Relaxed crystal structures

K6U2Mo4O21 (P-1), relaxed in r2SCAN+rVV10:
{"group": "P-1", "cell": {"a": 7.72, "b": 7.894, "c": 10.113, "alpha": 82.84, "beta": 74.87, "gamma": 78.59}, "sites": [["K", "2i", 0.1642, 0.8068, 0.4639], ["K", "2i", 0.264, 0.1013, 0.1573], ["K", "2i", 0.3921, 0.4342, 0.7715], ["U", "2i", 0.2168, 0.985, 0.8114], ["Mo", "2i", 0.1535, 0.6537, 0.1028], ["Mo", "2i", 0.3659, 0.2502, 0.4669], ["O", "1a", 0, 0, 0], ["O", "2i", 0.0629, 0.965, 0.7071], ["O", "2i", 0.0873, 0.2853, 0.8205], ["O", "2i", 0.1966, 0.1642, 0.4254], ["O", "2i", 0.2176, 0.432, 0.1274], ["O", "2i", 0.2172, 0.7012, 0.9194], ["O", "2i", 0.279, 0.7491, 0.1855], ["O", "2i", 0.3001, 0.4716, 0.4879], ["O", "2i", 0.3809, 0.0149, 0.902], ["O", "2i", 0.4117, 0.1427, 0.6244], ["O", "2i", 0.4285, 0.777, 0.6666]]}

MoO3 (Cmcm), relaxed in r2SCAN+rVV10:
{"group": "Cmcm", "cell": {"a": 8.659, "b": 6.959, "c": 3.751}, "sites": [["Mo", "4c", 0, 0.2009, 0.25], ["O", "4c", 0, 0.8918, 0.25], ["O", "8g", 0.1545, 0.3468, 0.25]]}

MoO3 (P21/m), no spin, relaxed in r2SCAN+rVV10:
{"group": "P2_1/m", "cell": {"a": 7.888, "b": 3.677, "c": 11.073, "beta": 95.57}, "sites": [["Mo", "2e", 0.0598, 0.25, 0.133], ["Mo", "2e", 0.5602, 0.25, 0.128], ["Mo", "2e", 0.1774, 0.25, 0.5325], ["O", "2e", 0.0129, 0.75, 0.085], ["O", "2e", 0.5112, 0.75, 0.0791], ["O", "2e", 0.2708, 0.25, 0.1028], ["O", "2e", 0.7793, 0.25, 0.1175], ["O", "2e", 0.0786, 0.25, 0.2859], ["O", "2e", 0.5363, 0.25, 0.2755], ["O", "2e", 0.1041, 0.75, 0.4954], ["O", "2e", 0.3714, 0.25, 0.4837], ["O", "2e", 0.2069, 0.25, 0.6856]]}

MoO3 (P1), no spin, relaxed in r2SCAN+rVV10:
{"group": "P1", "cell": {"a": 5.288, "b": 5.288, "c": 11.885, "alpha": 82.68, "beta": 95.62, "gamma": 87.38}, "sites": [["Mo", "1a", 0.941, 0.128, 0.1247], ["Mo", "1a", 0.4374, 0.6283, 0.1251], ["Mo", "1a", 0.0666, 0.8876, 0.8709], ["Mo", "1a", 0.5618, 0.3889, 0.8715], ["Mo", "1a", 0.0069, 0.5311, 0.4607], ["Mo", "1a", 0.5219, 0.0061, 0.5364], ["O", "1a", 0.6526, 0.3669, 0.0776], ["O", "1a", 0.1335, 0.8481, 0.0781], ["O", "1a", 0.3699, 0.668, 0.9194], ["O", "1a", 0.851, 0.1498, 0.9171], ["O", "1a", 0.17, 0.3527, 0.0986], ["O", "1a", 0.6503, 0.8724, 0.1075], ["O", "1a", 0.853, 0.6441, 0.8886], ["O", "1a", 0.3338, 0.1632, 0.8976], ["O", "1a", 0.9641, 0.0763, 0.2668], ["O", "1a", 0.449, 0.5605, 0.2665], ["O", "1a", 0.0599, 0.9504, 0.7294], ["O", "1a", 0.5337, 0.4458, 0.7295], ["O", "1a", 0.9609, 0.5628, 0.3183], ["O", "1a", 0.5494, 0.9603, 0.679], ["O", "1a", 0.2424, 0.7506, 0.4913], ["O", "1a", 0.7363, 0.7315, 0.5027], ["O", "1a", 0.7384, 0.2409, 0.4993], ["O", "1a", 0.2304, 0.2387, 0.5012]]}

MoO3 (P1), relaxed in r2SCAN+rVV10:
{"group": "P1", "cell": {"a": 5.339, "b": 5.339, "c": 32.443, "alpha": 93.28, "beta": 88.83, "gamma": 86.74}, "sites": [["Mo", "1a", 0.907, 0.178, 0.045], ["Mo", "1a", 0.4069, 0.6779, 0.0449], ["Mo", "1a", 0.097, 0.8203, 0.9547], ["Mo", "1a", 0.5945, 0.3229, 0.9547], ["Mo", "1a", 0.6633, 0.0412, 0.2588], ["Mo", "1a", 0.1633, 0.5412, 0.2588], ["Mo", "1a", 0.8518, 0.6848, 0.1687], ["Mo", "1a", 0.352, 0.1846, 0.1687], ["Mo", "1a", 0.4195, 0.9045, 0.4727], ["Mo", "1a", 0.9196, 0.4043, 0.4727], ["Mo", "1a", 0.6081, 0.5479, 0.3825], ["Mo", "1a", 0.1081, 0.0479, 0.3825], ["Mo", "1a", 0.1761, 0.7667, 0.6866], ["Mo", "1a", 0.6749, 0.2679, 0.6866], ["Mo", "1a", 0.3645, 0.4112, 0.5964], ["Mo", "1a", 0.8644, 0.9111, 0.5964], ["Mo", "1a", 0.1551, 0.3074, 0.8077], ["Mo", "1a", 0.6406, 0.8063, 0.8342], ["O", "1a", 0.6215, 0.3836, 0.0283], ["O", "1a", 0.1209, 0.8842, 0.0283], ["O", "1a", 0.3852, 0.6197, 0.9721], ["O", "1a", 0.8774, 0.1113, 0.9708], ["O", "1a", 0.1309, 0.3981, 0.0374], ["O", "1a", 0.6311, 0.8987, 0.0381], ["O", "1a", 0.877, 0.5953, 0.9619], ["O", "1a", 0.3659, 0.1065, 0.9619], ["O", "1a", 0.8816, 0.1783, 0.0963], ["O", "1a", 0.3784, 0.675, 0.0962], ["O", "1a", 0.1312, 0.8154, 0.9034], ["O", "1a", 0.6152, 0.3315, 0.9034], ["O", "1a", 0.3775, 0.2471, 0.2421], ["O", "1a", 0.8776, 0.747, 0.2421], ["O", "1a", 0.1376, 0.4788, 0.1853], ["O", "1a", 0.6376, 0.9789, 0.1855], ["O", "1a", 0.8874, 0.2617, 0.2516], ["O", "1a", 0.3873, 0.7616, 0.2516], ["O", "1a", 0.6278, 0.4643, 0.1759], ["O", "1a", 0.1278, 0.9643, 0.1759], ["O", "1a", 0.6362, 0.0397, 0.3102], ["O", "1a", 0.1363, 0.54, 0.3102], ["O", "1a", 0.8778, 0.6872, 0.1174], ["O", "1a", 0.38, 0.1849, 0.1174], ["O", "1a", 0.1338, 0.1103, 0.4559], ["O", "1a", 0.6338, 0.6103, 0.456], ["O", "1a", 0.8939, 0.3421, 0.3992], ["O", "1a", 0.3939, 0.842, 0.3992], ["O", "1a", 0.6436, 0.1248, 0.4654], ["O", "1a", 0.1436, 0.6249, 0.4654], ["O", "1a", 0.3841, 0.3275, 0.3898], ["O", "1a", 0.884, 0.8274, 0.3898], ["O", "1a", 0.3918, 0.9038, 0.524], ["O", "1a", 0.8933, 0.4022, 0.524], ["O", "1a", 0.6352, 0.5491, 0.3312], ["O", "1a", 0.1351, 0.0494, 0.3312], ["O", "1a", 0.8942, 0.9777, 0.6699], ["O", "1a", 0.3859, 0.4694, 0.6699], ["O", "1a", 0.6501, 0.2052, 0.6131], ["O", "1a", 0.1501, 0.7052, 0.6131], ["O", "1a", 0.4055, 0.9823, 0.6795], ["O", "1a", 0.8941, 0.4938, 0.6795], ["O", "1a", 0.1403, 0.1905, 0.6033], ["O", "1a", 0.6404, 0.6908, 0.604], ["O", "1a", 0.149, 0.7644, 0.7379], ["O", "1a", 0.6469, 0.2665, 0.7379], ["O", "1a", 0.3926, 0.4136, 0.5451], ["O", "1a", 0.8902, 0.9113, 0.5451], ["O", "1a", 0.1443, 0.2709, 0.7562], ["O", "1a", 0.6361, 0.8276, 0.8858], ["O", "1a", 0.3809, 0.5378, 0.8167], ["O", "1a", 0.8587, 0.0164, 0.8185], ["O", "1a", 0.8717, 0.5132, 0.8243], ["O", "1a", 0.3525, 0.0323, 0.8243]]}

MoO3 (P-1), no spin, relaxed in r2SCAN+rVV10:
{"group": "P-1", "cell": {"a": 3.852, "b": 7.242, "c": 11.719, "alpha": 81.21, "beta": 90.89, "gamma": 90.03}, "sites": [["Mo", "2i", 0.0763, 0.0899, 0.1289], ["Mo", "2i", 0.0782, 0.5965, 0.1308], ["Mo", "2i", 0.5708, 0.2606, 0.4573], ["O", "2i", -0.0004, 0.3543, 0.0895], ["O", "2i", -0.0015, 0.8549, 0.0725], ["O", "2i", 0.5247, 0.0951, 0.1081], ["O", "2i", 0.5266, 0.6012, 0.1071], ["O", "2i", 0.0431, 0.0244, 0.2715], ["O", "2i", 0.0518, 0.589, 0.2734], ["O", "2i", 0.5441, 0.2966, 0.3127], ["O", "2i", 0.0212, 0.2532, 0.4873], ["O", "1f", 0.5, 0, 0.5], ["O", "1h", 0.5, 0.5, 0.5]]}

MoO3 (P-1), relaxed in r2SCAN+rVV10:
{"group": "P-1", "cell": {"a": 3.881, "b": 7.304, "c": 25.451, "alpha": 85.89, "beta": 89.09, "gamma": 90}, "sites": [["Mo", "2i", 0.0686, 0.1106, 0.0578], ["Mo", "2i", 0.0686, 0.6106, 0.0578], ["Mo", "2i", 0.4782, 0.821, 0.2161], ["Mo", "2i", 0.4773, 0.321, 0.2159], ["Mo", "2i", 0.6148, 0.0391, 0.3318], ["Mo", "2i", 0.6148, 0.545, 0.3318], ["Mo", "2i", 0.0751, 0.2546, 0.4814], ["O", "2i", 0.9935, 0.3659, 0.0362], ["O", "2i", 0.9935, 0.866, 0.0362], ["O", "2i", 0.5156, 0.1129, 0.0485], ["O", "2i", 0.5156, 0.6128, 0.0485], ["O", "2i", 0.0228, 0.0945, 0.1233], ["O", "2i", 0.0227, 0.5939, 0.1233], ["O", "2i", 0.5526, 0.5644, 0.2377], ["O", "2i", 0.5526, 0.0668, 0.2377], ["O", "2i", 0.0314, 0.8188, 0.2248], ["O", "2i", 0.0301, 0.3186, 0.2257], ["O", "2i", 0.5268, 0.8374, 0.1505], ["O", "2i", 0.5208, 0.3374, 0.1504], ["O", "2i", 0.5399, 0.2966, 0.3136], ["O", "2i", 0.5403, 0.7982, 0.3071], ["O", "2i", 0.0618, 0.0418, 0.3223], ["O", "2i", 0.0618, 0.547, 0.3223], ["O", "2i", 0.5681, 0.9961, 0.3969], ["O", "2i", 0.5681, 0.5555, 0.3969], ["O", "2i", 0.0616, 0.2711, 0.4155], ["O", "2i", 0.5195, 0.2513, 0.4948], ["O", "1b", 0, 0, 0.5], ["O", "1g", 0, 0.5, 0.5]]}

MoO3 (P-1), relaxed in r2SCAN:
{"group": "P-1", "cell": {"a": 3.897, "b": 7.299, "c": 26.708, "alpha": 86.08, "beta": 89.23, "gamma": 90}, "sites": [["Mo", "2i", 0.0691, 0.1111, 0.0557], ["Mo", "2i", 0.0691, 0.6111, 0.0557], ["Mo", "2i", 0.4759, 0.8203, 0.2188], ["Mo", "2i", 0.4747, 0.3204, 0.2183], ["Mo", "2i", 0.6139, 0.0399, 0.33], ["Mo", "2i", 0.6139, 0.545, 0.33], ["Mo", "2i", 0.0749, 0.2546, 0.4816], ["O", "2i", 0.9939, 0.3663, 0.0348], ["O", "2i", 0.9939, 0.8663, 0.0348], ["O", "2i", 0.5143, 0.1132, 0.0472], ["O", "2i", 0.5143, 0.6132, 0.0472], ["O", "2i", 0.0232, 0.0956, 0.118], ["O", "2i", 0.0232, 0.5954, 0.118], ["O", "2i", 0.5504, 0.5638, 0.2395], ["O", "2i", 0.5504, 0.0665, 0.2395], ["O", "2i", 0.0309, 0.8183, 0.2268], ["O", "2i", 0.0294, 0.3182, 0.2272], ["O", "2i", 0.5244, 0.8359, 0.1564], ["O", "2i", 0.5184, 0.336, 0.156], ["O", "2i", 0.5384, 0.2969, 0.3122], ["O", "2i", 0.5391, 0.7984, 0.3065], ["O", "2i", 0.059, 0.043, 0.3213], ["O", "2i", 0.059, 0.5463, 0.3213], ["O", "2i", 0.568, 1.0015, 0.3921], ["O", "2i", 0.568, 0.5524, 0.3921], ["O", "2i", 0.0603, 0.2703, 0.4189], ["O", "2i", 0.5175, 0.2514, 0.4943], ["O", "1b", 0, 0, 0.5], ["O", "1g", 0, 0.5, 0.5]]}

MoO3 (Cmcm), no spin, relaxed in r2SCAN+rVV10:
{"group": "Cmcm", "cell": {"a": 5.547, "b": 5.597, "c": 7.281}, "sites": [["Mo", "4c", 0, 0.0839, 0.25], ["O", "4a", 0, 0, 0], ["O", "8g", 0.243, 0.2769, 0.25]]}

MoO3 (P-1), relaxed in r2SCAN+rVV10:
{"group": "P-1", "cell": {"a": 3.899, "b": 7.237, "c": 22.676, "alpha": 85.42, "beta": 94.45, "gamma": 90}, "sites": [["Mo", "2i", 0.7508, 0.3527, 0.0892], ["Mo", "2i", 0.7522, 0.8526, 0.0897], ["Mo", "2i", 0.9659, 0.0665, 0.2212], ["Mo", "2i", 0.9659, 0.5729, 0.2212], ["Mo", "2i", 0.5319, 0.2774, 0.3906], ["Mo", "2i", 0.4041, 0.767, 0.432], ["O", "2i", 0.8441, 0.0978, 0.1147], ["O", "2i", 0.8441, 0.5949, 0.1147], ["O", "2i", 0.312, 0.35, 0.1], ["O", "2i", 0.3131, 0.8502, 0.0992], ["O", "2i", 0.756, 0.3712, 0.0155], ["O", "2i", 0.7623, 0.8708, 0.0159], ["O", "2i", 0.8753, 0.3249, 0.2001], ["O", "2i", 0.8717, 0.8269, 0.1925], ["O", "2i", 0.4045, 0.0694, 0.2108], ["O", "2i", 0.4045, 0.5752, 0.2107], ["O", "2i", 0.957, 0.0208, 0.2945], ["O", "2i", 0.957, 0.5819, 0.2945], ["O", "2i", 0.4632, 0.2959, 0.3164], ["O", "2i", 0.9813, 0.2744, 0.4026], ["O", "2i", 0.4698, 0.0116, 0.4038], ["O", "2i", 0.4698, 0.5366, 0.4038], ["O", "2i", 0.4855, 0.748, 0.5078], ["O", "2i", 0.9581, 0.7693, 0.423]]}
